Relaxed structures: LaAuZnAs2

In LaAuZnAs2, every As atom was replaced by Sb or Bi. Each began in the structure of LaAuZnAs2, and the atoms and the lattice relaxed within its symmetry.

LaAuZnAs2 (P3m1), relaxed in PBEsol:
{"group": "P3m1", "cell": {"a": 4.303, "c": 6.847}, "sites": [["As", "1a", 0, 0, 0.2471], ["As", "1c", "2/3", "1/3", 0.732], ["Au", "1c", "2/3", "1/3", 0.3272], ["La", "1b", "1/3", "2/3", 0.9985], ["Zn", "1a", 0, 0, 0.6198]]}

LaAuZnAs2 (P3m1), relaxed in HSE06:
{"group": "P3m1", "cell": {"a": 4.333, "c": 6.979}, "sites": [["As", "1a", 0, 0, 0.2447], ["As", "1c", "2/3", "1/3", 0.7336], ["Au", "1c", "2/3", "1/3", 0.3303], ["La", "1b", "1/3", "2/3", 0.0016], ["Zn", "1a", 0, 0, 0.6145]]}

LaAuZnSb2 (P3m1), relaxed in PBEsol:
{"group": "P3m1", "cell": {"a": 4.585, "c": 7.37}, "sites": [["Au", "1c", "2/3", "1/3", 0.22], ["La", "1b", "1/3", "2/3", 0.0013], ["Sb", "1a", 0, 0, 0.2983], ["Sb", "1c", "2/3", "1/3", 0.7509], ["Zn", "1a", 0, 0, 0.6542]]}

LaAuZnSb2 (P3m1), relaxed in HSE06:
{"group": "P3m1", "cell": {"a": 4.62, "c": 7.553}, "sites": [["Au", "1c", "2/3", "1/3", 0.226], ["La", "1b", "1/3", "2/3", 0.0035], ["Sb", "1a", 0, 0, 0.2945], ["Sb", "1c", "2/3", "1/3", 0.7546], ["Zn", "1a", 0, 0, 0.6459]]}

LaAuZnBi2 (P3m1), relaxed in PBEsol:
{"group": "P3m1", "cell": {"a": 4.74, "c": 7.406}, "sites": [["Au", "1c", "2/3", "1/3", 0.1883], ["Bi", "1a", 0, 0, 0.3031], ["Bi", "1c", "2/3", "1/3", 0.7574], ["La", "1b", "1/3", "2/3", 0.0075], ["Zn", "1a", 0, 0, 0.6683]]}

LaAuZnBi2 (P3m1), relaxed in HSE06:
{"group": "P3m1", "cell": {"a": 4.768, "c": 7.6}, "sites": [["Au", "1c", "2/3", "1/3", 0.1939], ["Bi", "1a", 0, 0, 0.3], ["Bi", "1c", "2/3", "1/3", 0.7623], ["La", "1b", "1/3", "2/3", 0.0103], ["Zn", "1a", 0, 0, 0.658]]}

LaAuZnSb2 (P3m1), held on the lattice of LaAuZnAs2, relaxed in r2SCAN:
{"group": "P3m1", "cell": {"a": 4.345, "c": 6.98}, "sites": [["Au", "1c", "2/3", "1/3", 0.333], ["La", "1b", "1/3", "2/3", 0.9941], ["Sb", "1a", 0, 0, 0.2439], ["Sb", "1c", "2/3", "1/3", 0.7283], ["Zn", "1a", 0, 0, 0.6252]]}

LaAuZnSb2 (P3m1), held on the lattice of LaAuZnAs2, relaxed in PBEsol:
{"group": "P3m1", "cell": {"a": 4.303, "c": 6.847}, "sites": [["Au", "1c", "2/3", "1/3", 0.3329], ["La", "1b", "1/3", "2/3", 0.9924], ["Sb", "1a", 0, 0, 0.2406], ["Sb", "1c", "2/3", "1/3", 0.7299], ["Zn", "1a", 0, 0, 0.6288]]}

LaAuZnSb2 (P3m1), held on the lattice of LaAuZnAs2, relaxed in HSE06:
{"group": "P3m1", "cell": {"a": 4.333, "c": 6.979}, "sites": [["Au", "1c", "2/3", "1/3", 0.3369], ["La", "1b", "1/3", "2/3", 0.9949], ["Sb", "1a", 0, 0, 0.24], ["Sb", "1c", "2/3", "1/3", 0.7306], ["Zn", "1a", 0, 0, 0.6221]]}
